Relaxed structures from a DFT study of SiBr3 adsorbed on Si-terminated ZrSi2(021) (axes c < a < b)

They can include metastable forms and reference structures, such as a clean host or a free molecule. Learned potentials proposed many of the starting structures, and made any amorphous part.

A slab (Br3Si37Zr18), relaxed in rev-vdW-DF2 with the first 30 atoms held:
58
Lattice="9.9472 0 0 -3.7619 9.2084 0 0 0 25" pbc="T T F"
Si 2.498 0.55 6
Si 4.559 3.619 6
Si 6.621 6.689 6
Si 7.399 1.712 6.352
Si -0.487 4.781 6.352
Si 1.575 7.851 6.352
Zr 9.669 0.187 7.045
Zr 1.783 3.256 7.045
Zr 3.845 6.326 7.045
Zr 4.782 1.242 7.301
Zr 6.844 4.311 7.301
Zr -1.041 7.381 7.301
Si -0.833 2.787 7.994
Si 1.229 5.856 7.994
Si 3.291 8.926 7.994
Si 2.007 0.879 8.345
Si 4.068 3.949 8.345
Si 6.13 7.018 8.345
Si 5.917 2.707 9.291
Si -1.969 5.777 9.291
Si 0.093 8.846 9.291
Si 8.756 0.8 9.642
Si 0.871 3.869 9.642
Si 2.932 6.939 9.642
Zr 3.141 2.345 10.335
Zr 5.202 5.414 10.335
Zr -2.683 8.484 10.335
Zr 6.14 0.33 10.591
Zr 8.202 3.4 10.591
Zr 0.316 6.469 10.591
Si 0.505 1.888 11.312
Si 2.575 4.962 11.268
Si 4.628 8.018 11.269
Si -0.4 9.178 11.636
Si 5.415 3.057 11.654
Si -2.482 6.108 11.655
Si 7.252 1.827 12.584
Si -0.649 4.873 12.583
Si 1.41 7.961 12.59
Si 2.283 2.984 13.025
Si 4.318 6.008 12.973
Si -3.599 9.036 13.026
Zr 4.596 1.389 13.604
Zr -1.247 7.498 13.604
Zr 6.623 4.46 13.653
Zr -0.399 2.495 13.925
Zr 1.673 5.567 13.865
Zr 3.726 8.624 13.864
Si 1.935 0.928 14.311
Si 3.916 4.124 14.537
Si 5.908 7.094 14.538
Si 6.996 1.948 14.912
Si -0.858 5.064 14.912
Si 1.187 8.112 14.927
Si 1.776 1.034 16.616
Br -0.097 2.287 17.038
Br 3.498 2.037 17.647
Br -2.26 8.266 17.643

A slab (Br3Si37Zr18), relaxed in rev-vdW-DF2 with the first 30 atoms held:
58
Lattice="9.9472 0 0 -3.7619 9.2084 0 0 0 25" pbc="T T F"
Si 2.498 0.55 6
Si 4.559 3.619 6
Si 6.621 6.689 6
Si 7.399 1.712 6.352
Si -0.487 4.781 6.352
Si 1.575 7.851 6.352
Zr 9.669 0.187 7.045
Zr 1.783 3.256 7.045
Zr 3.845 6.326 7.045
Zr 4.782 1.242 7.301
Zr 6.844 4.311 7.301
Zr -1.041 7.381 7.301
Si -0.833 2.787 7.994
Si 1.229 5.856 7.994
Si 3.291 8.926 7.994
Si 2.007 0.879 8.345
Si 4.068 3.949 8.345
Si 6.13 7.018 8.345
Si 5.917 2.707 9.291
Si -1.969 5.777 9.291
Si 0.093 8.846 9.291
Si 8.756 0.8 9.642
Si 0.871 3.869 9.642
Si 2.932 6.939 9.642
Zr 3.141 2.345 10.335
Zr 5.202 5.414 10.335
Zr -2.683 8.484 10.335
Zr 6.14 0.33 10.591
Zr 8.202 3.4 10.591
Zr 0.316 6.469 10.591
Si 0.504 1.879 11.269
Si 2.567 4.957 11.312
Si 4.636 8.031 11.269
Si 5.424 3.038 11.636
Si -2.469 6.126 11.654
Si -0.42 9.177 11.654
Si 7.234 1.822 12.59
Si -0.632 4.896 12.584
Si 1.413 7.942 12.583
Si 2.225 2.897 13.026
Si 4.345 6.052 13.026
Si -3.566 9.078 12.973
Zr 4.576 1.358 13.603
Zr 6.659 4.458 13.604
Zr -1.261 7.529 13.652
Zr -0.397 2.485 13.865
Zr 1.664 5.565 13.926
Zr 3.735 8.636 13.864
Si 3.997 3.996 14.313
Si 1.787 0.956 14.538
Si 5.977 7.194 14.537
Si 7.011 1.972 14.927
Si -0.888 5.018 14.912
Si 1.204 8.134 14.911
Si 3.839 4.105 16.618
Br 1.976 5.373 17.033
Br 5.567 5.106 17.643
Br 3.558 2.138 17.657

A slab (Br3Si37Zr18), relaxed in rev-vdW-DF2 with the first 30 atoms held:
58
Lattice="9.9472 0 0 -3.7619 9.2084 0 0 0 25" pbc="T T F"
Si 2.498 0.55 6
Si 4.559 3.619 6
Si 6.621 6.689 6
Si 7.399 1.712 6.352
Si -0.487 4.781 6.352
Si 1.575 7.851 6.352
Zr 9.669 0.187 7.045
Zr 1.783 3.256 7.045
Zr 3.845 6.326 7.045
Zr 4.782 1.242 7.301
Zr 6.844 4.311 7.301
Zr -1.041 7.381 7.301
Si -0.833 2.787 7.994
Si 1.229 5.856 7.994
Si 3.291 8.926 7.994
Si 2.007 0.879 8.345
Si 4.068 3.949 8.345
Si 6.13 7.018 8.345
Si 5.917 2.707 9.291
Si -1.969 5.777 9.291
Si 0.093 8.846 9.291
Si 8.756 0.8 9.642
Si 0.871 3.869 9.642
Si 2.932 6.939 9.642
Zr 3.141 2.345 10.335
Zr 5.202 5.414 10.335
Zr -2.683 8.484 10.335
Zr 6.14 0.33 10.591
Zr 8.202 3.4 10.591
Zr 0.316 6.469 10.591
Si 0.513 1.892 11.269
Si 2.566 4.948 11.268
Si 4.629 8.027 11.312
Si -2.462 6.108 11.636
Si 5.404 3.038 11.655
Si -0.408 9.196 11.654
Si 7.237 1.802 12.582
Si -0.65 4.891 12.589
Si 1.429 7.967 12.584
Si 2.257 2.939 12.972
Si 4.288 5.968 13.025
Si -3.54 9.123 13.026
Zr 6.639 4.427 13.605
Zr -1.226 7.527 13.603
Zr 4.562 1.39 13.654
Zr -0.388 2.497 13.865
Zr 1.666 5.555 13.864
Zr 3.727 8.632 13.925
Si 6.061 7.066 14.312
Si 1.855 1.056 14.537
Si 3.85 4.022 14.535
Si 7.028 1.992 14.911
Si -0.874 5.042 14.925
Si 1.174 8.087 14.912
Si 5.9 7.176 16.617
Br 4.021 8.423 17.034
Br 5.623 5.198 17.643
Br -2.33 8.185 17.651

A slab (Br3Si37Zr18), relaxed in rev-vdW-DF2 with the first 30 atoms held:
58
Lattice="9.9472 0 0 -3.7619 9.2084 0 0 0 25" pbc="T T F"
Si 2.498 0.55 6
Si 4.559 3.619 6
Si 6.621 6.689 6
Si 7.399 1.712 6.352
Si -0.487 4.781 6.352
Si 1.575 7.851 6.352
Zr 9.669 0.187 7.045
Zr 1.783 3.256 7.045
Zr 3.845 6.326 7.045
Zr 4.782 1.242 7.301
Zr 6.844 4.311 7.301
Zr -1.041 7.381 7.301
Si -0.833 2.787 7.994
Si 1.229 5.856 7.994
Si 3.291 8.926 7.994
Si 2.007 0.879 8.345
Si 4.068 3.949 8.345
Si 6.13 7.018 8.345
Si 5.917 2.707 9.291
Si -1.969 5.777 9.291
Si 0.093 8.846 9.291
Si 8.756 0.8 9.642
Si 0.871 3.869 9.642
Si 2.932 6.939 9.642
Zr 3.141 2.345 10.335
Zr 5.202 5.414 10.335
Zr -2.683 8.484 10.335
Zr 6.14 0.33 10.591
Zr 8.202 3.4 10.591
Zr 0.316 6.469 10.591
Si 4.584 8.054 11.204
Si 0.509 1.909 11.253
Si 2.559 4.943 11.269
Si -2.361 6.024 11.6
Si -0.401 9.199 11.647
Si 5.397 3.041 11.668
Si 7.238 1.818 12.593
Si -0.612 4.874 12.597
Si 1.408 7.955 12.602
Si 0.332 0.155 13.013
Si 2.233 2.915 12.967
Si 4.138 5.707 13.085
Si 5.991 7.098 13.114
Zr 4.57 1.369 13.657
Zr 6.616 4.411 13.669
Zr -1.275 7.549 13.653
Zr -0.412 2.551 13.9
Zr 1.631 5.549 13.871
Zr 3.752 8.618 13.904
Si 1.875 1.082 14.663
Si 3.731 3.877 14.667
Si 7.017 1.95 14.925
Si -0.849 5.082 14.947
Si 1.188 8.097 14.948
Si -2.632 7.254 16.007
Br 5.059 8.328 16.317
Br 6.209 5.121 16.431
Br -1.793 7.683 18.062
